Relaxed structures from a DFT study of AlH(N(CH3)3) adsorbed on Al/Rh-terminated RhAl(110)

They can include metastable forms and reference structures, such as a clean host or a free molecule. Learned potentials proposed many of the starting structures, and made any amorphous part.

A slab (Al33C3H10NRh32), relaxed in rev-vdW-DF2 with the first 32 atoms held:
79
Lattice="10.3569 0 0 -3.4523 9.7646 0 0 0 25" pbc="T T F"
Rh 0.863 1.221 6
Al 3.452 1.221 6
Rh 6.042 1.221 6
Al 8.631 1.221 6
Al 0 3.662 6
Rh 2.589 3.662 6
Al 5.178 3.662 6
Rh 7.768 3.662 6
Rh -0.863 6.103 6
Al 1.726 6.103 6
Rh 4.315 6.103 6
Al 6.905 6.103 6
Al -1.726 8.544 6
Rh 0.863 8.544 6
Al 3.452 8.544 6
Rh 6.042 8.544 6
Al 0 0 8.114
Rh 2.589 0 8.114
Al 5.178 0 8.114
Rh 7.768 0 8.114
Rh -0.863 2.441 8.114
Al 1.726 2.441 8.114
Rh 4.315 2.441 8.114
Al 6.905 2.441 8.114
Al -1.726 4.882 8.114
Rh 0.863 4.882 8.114
Al 3.452 4.882 8.114
Rh 6.042 4.882 8.114
Rh -2.589 7.324 8.114
Al 0 7.324 8.114
Rh 2.589 7.324 8.114
Al 5.179 7.324 8.114
Rh 0.883 1.214 10.194
Al 3.47 1.244 10.237
Rh 6.041 1.223 10.186
Al 8.625 1.224 10.246
Al 0 3.662 10.248
Rh 2.591 3.662 10.186
Rh 7.762 3.665 10.182
Rh -0.901 6.127 10.218
Al 1.729 6.1 10.248
Rh 4.32 6.098 10.181
Al 6.886 6.076 10.242
Al 3.451 8.544 10.248
Rh 6.077 8.514 10.215
Rh 0.85 8.558 10.196
Al 5.174 3.656 10.259
Al -1.721 8.548 10.254
Al 10.282 0.076 12.345
Rh 4.304 2.426 12.27
Rh 9.48 2.46 12.256
Rh 0.865 4.868 12.255
Rh 6.034 4.872 12.262
Rh 2.609 7.318 12.254
Rh -0.865 9.761 12.313
Rh 4.297 9.764 12.255
Al -1.711 4.85 12.421
Al 3.443 4.874 12.447
Al 0.09 7.287 12.374
Al 5.14 7.327 12.42
Rh 7.734 7.283 12.419
Al 1.714 2.444 12.467
Al 6.898 2.43 12.45
Al 1.732 9.756 12.469
H 7.598 6.994 14.064
Al -1.72 8.654 14.153
H 6.351 9.618 15.814
H 6.394 7.845 16.014
H 1.497 1.154 16.094
N -2.07 8.801 16.139
H 3.044 0.331 16.416
H -1.87 6.712 16.439
C 6.815 8.793 16.373
C 1.966 0.316 16.627
H -0.352 7.645 16.605
C -1.43 7.644 16.819
H 6.613 8.912 17.45
H 1.79 0.413 17.711
H -1.588 7.714 17.907

A slab (Al33C3H10NRh32), relaxed in rev-vdW-DF2 with the first 32 atoms held:
79
Lattice="10.3569 0 0 -3.4523 9.7646 0 0 0 25" pbc="T T F"
Rh 0.863 1.221 6
Al 3.452 1.221 6
Rh 6.042 1.221 6
Al 8.631 1.221 6
Al 0 3.662 6
Rh 2.589 3.662 6
Al 5.178 3.662 6
Rh 7.768 3.662 6
Rh -0.863 6.103 6
Al 1.726 6.103 6
Rh 4.315 6.103 6
Al 6.905 6.103 6
Al -1.726 8.544 6
Rh 0.863 8.544 6
Al 3.452 8.544 6
Rh 6.042 8.544 6
Al 0 0 8.114
Rh 2.589 0 8.114
Al 5.178 0 8.114
Rh 7.768 0 8.114
Rh -0.863 2.441 8.114
Al 1.726 2.441 8.114
Rh 4.315 2.441 8.114
Al 6.905 2.441 8.114
Al -1.726 4.882 8.114
Rh 0.863 4.882 8.114
Al 3.452 4.882 8.114
Rh 6.042 4.882 8.114
Rh -2.589 7.324 8.114
Al 0 7.324 8.114
Rh 2.589 7.324 8.114
Al 5.179 7.324 8.114
Rh 0.851 1.238 10.191
Al 3.454 1.22 10.249
Rh 6.077 1.193 10.219
Al 0.016 3.686 10.238
Rh 2.59 3.663 10.185
Al 5.176 3.663 10.248
Rh 7.786 3.654 10.196
Rh -0.86 6.103 10.186
Rh 4.31 6.105 10.181
Al 6.905 6.101 10.248
Al -1.719 8.539 10.245
Rh 0.869 8.539 10.182
Al 3.434 8.519 10.245
Rh 6.001 8.566 10.213
Al 8.632 1.227 10.257
Al 1.723 6.097 10.259
Rh 4.306 2.437 12.255
Rh 9.491 2.438 12.318
Rh 0.855 4.867 12.27
Rh 6.033 4.897 12.254
Rh -2.582 7.303 12.256
Rh 2.584 7.312 12.263
Al -3.349 9.715 12.322
Rh -0.838 9.758 12.257
Al 5.147 0.002 12.423
Al 6.849 2.511 12.383
Al 3.45 4.869 12.447
Al 5.194 7.287 12.419
Rh 4.296 9.722 12.424
Al 1.735 2.431 12.46
Al 8.623 4.885 12.471
Al -0.007 7.314 12.452
H 4.047 9.554 14.08
Al 8.805 1.22 14.165
H 6.769 8.676 15.517
H 1.056 1.019 15.659
H 5.066 8.575 16.042
N 9.346 0.768 16.07
H 0.213 2.505 16.171
C 6.031 9.058 16.238
C 0.299 1.425 16.345
H 7.341 0.812 16.76
H 8.203 2.382 16.838
C 8.301 1.297 16.984
H 6.364 8.836 17.265
H 0.595 1.228 17.389
H 8.579 1.093 18.031

A slab (Al33C3H10NRh32), relaxed in rev-vdW-DF2 with the first 32 atoms held:
79
Lattice="10.3569 0 0 -3.4523 9.7646 0 0 0 25" pbc="T T F"
Rh 0.863 1.221 6
Al 3.452 1.221 6
Rh 6.042 1.221 6
Al 8.631 1.221 6
Al 0 3.662 6
Rh 2.589 3.662 6
Al 5.178 3.662 6
Rh 7.768 3.662 6
Rh -0.863 6.103 6
Al 1.726 6.103 6
Rh 4.315 6.103 6
Al 6.905 6.103 6
Al -1.726 8.544 6
Rh 0.863 8.544 6
Al 3.452 8.544 6
Rh 6.042 8.544 6
Al 0 0 8.114
Rh 2.589 0 8.114
Al 5.178 0 8.114
Rh 7.768 0 8.114
Rh -0.863 2.441 8.114
Al 1.726 2.441 8.114
Rh 4.315 2.441 8.114
Al 6.905 2.441 8.114
Al -1.726 4.882 8.114
Rh 0.863 4.882 8.114
Al 3.452 4.882 8.114
Rh 6.042 4.882 8.114
Rh -2.589 7.324 8.114
Al 0 7.324 8.114
Rh 2.589 7.324 8.114
Al 5.179 7.324 8.114
Rh 0.858 1.223 10.181
Al 3.453 1.218 10.248
Rh 6.045 1.22 10.186
Al -0.019 3.636 10.245
Rh 2.549 3.684 10.213
Al 5.186 3.656 10.245
Rh 7.774 3.657 10.182
Rh -0.827 6.075 10.219
Rh 4.303 6.12 10.192
Al 6.907 6.102 10.249
Al -1.729 8.545 10.248
Rh 0.881 8.536 10.197
Rh 6.042 8.545 10.185
Al 3.468 8.568 10.239
Al 8.627 1.214 10.259
Al 1.727 6.109 10.256
Rh 2.581 0.014 12.254
Rh 4.322 2.421 12.256
Rh 9.488 2.43 12.263
Al 3.555 4.833 12.324
Rh 6.067 4.875 12.257
Rh 2.586 7.319 12.318
Rh 7.757 7.319 12.255
Rh 4.307 9.749 12.27
Al 1.742 2.405 12.419
Rh 0.843 4.838 12.423
Al 8.599 4.884 12.423
Al -0.057 7.393 12.383
Al 6.902 9.752 12.447
Al 5.17 0.002 12.471
Al 6.898 2.432 12.452
Al 5.187 7.313 12.462
H 0.599 4.659 14.078
Al 1.891 6.106 14.164
H 3.416 3.885 15.53
H 4.451 6.071 15.747
H 1.707 3.658 15.99
N 2.394 5.667 16.08
C 2.629 4.202 16.229
H 3.487 7.483 16.254
C 3.644 6.408 16.413
H 0.369 5.554 16.696
H 1.111 7.18 16.831
C 1.283 6.103 16.964
H 2.94 3.984 17.265
H 3.918 6.213 17.463
H 1.537 5.902 18.017

A slab (Al33C3H10NRh32), relaxed in rev-vdW-DF2 with the first 32 atoms held:
79
Lattice="10.3569 0 0 -3.4523 9.7646 0 0 0 25" pbc="T T F"
Rh 0.863 1.221 6
Al 3.452 1.221 6
Rh 6.042 1.221 6
Al 8.631 1.221 6
Al 0 3.662 6
Rh 2.589 3.662 6
Al 5.178 3.662 6
Rh 7.768 3.662 6
Rh -0.863 6.103 6
Al 1.726 6.103 6
Rh 4.315 6.103 6
Al 6.905 6.103 6
Al -1.726 8.544 6
Rh 0.863 8.544 6
Al 3.452 8.544 6
Rh 6.042 8.544 6
Al 0 0 8.114
Rh 2.589 0 8.114
Al 5.178 0 8.114
Rh 7.768 0 8.114
Rh -0.863 2.441 8.114
Al 1.726 2.441 8.114
Rh 4.315 2.441 8.114
Al 6.905 2.441 8.114
Al -1.726 4.882 8.114
Rh 0.863 4.882 8.114
Al 3.452 4.882 8.114
Rh 6.042 4.882 8.114
Rh -2.589 7.324 8.114
Al 0 7.324 8.114
Rh 2.589 7.324 8.114
Al 5.179 7.324 8.114
Rh 0.898 1.191 10.214
Rh 6.029 1.235 10.196
Al 8.629 1.22 10.248
Al -0.007 3.666 10.246
Rh 2.609 3.655 10.193
Al 5.196 3.685 10.237
Rh 7.767 3.664 10.186
Rh -0.869 6.106 10.182
Al 1.725 6.104 10.249
Rh 4.316 6.103 10.185
Al -1.744 8.517 10.243
Al 3.454 8.541 10.248
Rh 6.045 8.54 10.181
Rh 0.826 8.568 10.218
Al 3.458 1.224 10.255
Al 6.9 6.097 10.259
Rh 4.313 2.437 12.315
Rh 9.473 2.441 12.256
Al 1.647 2.52 12.333
Rh 0.848 4.903 12.257
Rh 6.03 4.869 12.27
Rh 2.59 7.311 12.255
Rh 7.759 7.314 12.262
Rh 4.333 9.761 12.254
Al 10.318 0.003 12.42
Al 0.014 7.293 12.422
Al 5.168 7.316 12.447
Rh -0.897 9.728 12.421
Al 1.813 9.732 12.379
Al 6.91 2.433 12.47
Al 3.44 4.886 12.464
Al 8.624 4.872 12.451
H -0.992 9.431 14.071
Al 3.42 1.361 14.158
H 0.912 2.099 15.645
H 2.712 3.72 15.881
H 1.21 0.379 16.016
N 2.932 1.621 16.105
C 1.469 1.409 16.295
H 4.359 3.185 16.303
C 3.291 3.015 16.493
H -0.016 9.388 16.602
H 4.781 0.798 16.742
C 3.706 0.642 16.911
H 1.204 1.593 17.349
H 3.064 3.17 17.561
H 3.482 0.774 17.982

A slab (Al33C3H10NRh32), relaxed in rev-vdW-DF2 with the first 32 atoms held:
79
Lattice="10.3569 0 0 -3.4523 9.7646 0 0 0 25" pbc="T T F"
Rh 0.863 1.221 6
Al 3.452 1.221 6
Rh 6.042 1.221 6
Al 8.631 1.221 6
Al 0 3.662 6
Rh 2.589 3.662 6
Al 5.178 3.662 6
Rh 7.768 3.662 6
Rh -0.863 6.103 6
Al 1.726 6.103 6
Rh 4.315 6.103 6
Al 6.905 6.103 6
Al -1.726 8.544 6
Rh 0.863 8.544 6
Al 3.452 8.544 6
Rh 6.042 8.544 6
Al 0 0 8.114
Rh 2.589 0 8.114
Al 5.178 0 8.114
Rh 7.768 0 8.114
Rh -0.863 2.441 8.114
Al 1.726 2.441 8.114
Rh 4.315 2.441 8.114
Al 6.905 2.441 8.114
Al -1.726 4.882 8.114
Rh 0.863 4.882 8.114
Al 3.452 4.882 8.114
Rh 6.042 4.882 8.114
Rh -2.589 7.324 8.114
Al 0 7.324 8.114
Rh 2.589 7.324 8.114
Al 5.179 7.324 8.114
Rh 0.828 1.25 10.214
Al 3.453 1.221 10.248
Rh 6.054 1.206 10.196
Rh 7.806 3.638 10.218
Al 0.018 3.689 10.243
Rh 2.585 3.666 10.181
Al 5.176 3.665 10.248
Rh -0.857 6.1 10.182
Rh 4.314 6.103 10.186
Al 6.905 6.103 10.249
Al -1.72 8.54 10.246
Rh 0.864 8.542 10.186
Al 3.435 8.521 10.237
Rh 6.022 8.551 10.193
Al 8.626 1.217 10.254
Al 1.731 6.109 10.259
Rh 2.608 0.001 12.255
Rh 7.77 0.003 12.313
Rh 4.296 2.446 12.254
Rh 0.871 4.892 12.262
Rh 6.039 4.896 12.255
Rh -2.575 7.304 12.257
Rh 2.6 7.338 12.27
Al -3.378 9.688 12.342
Al 1.764 2.438 12.419
Rh -0.83 2.48 12.421
Al 6.815 2.478 12.376
Al 3.462 4.891 12.447
Al 8.616 4.915 12.422
Al 5.172 0.009 12.469
Al 0.006 7.334 12.451
Al 5.191 7.32 12.466
H -0.688 2.761 14.067
Al 8.625 1.107 14.154
H 0.551 0.062 15.764
H 0.562 1.833 15.982
N 9.003 0.93 16.133
H 5.377 8.582 16.069
C 0.121 0.894 16.34
H 3.86 9.442 16.424
H 8.868 3.018 16.463
H 7.327 2.127 16.646
C 4.94 9.426 16.618
C 8.409 2.095 16.839
H 0.34 0.758 17.412
H 5.131 9.314 17.698
H 8.585 2.007 17.923
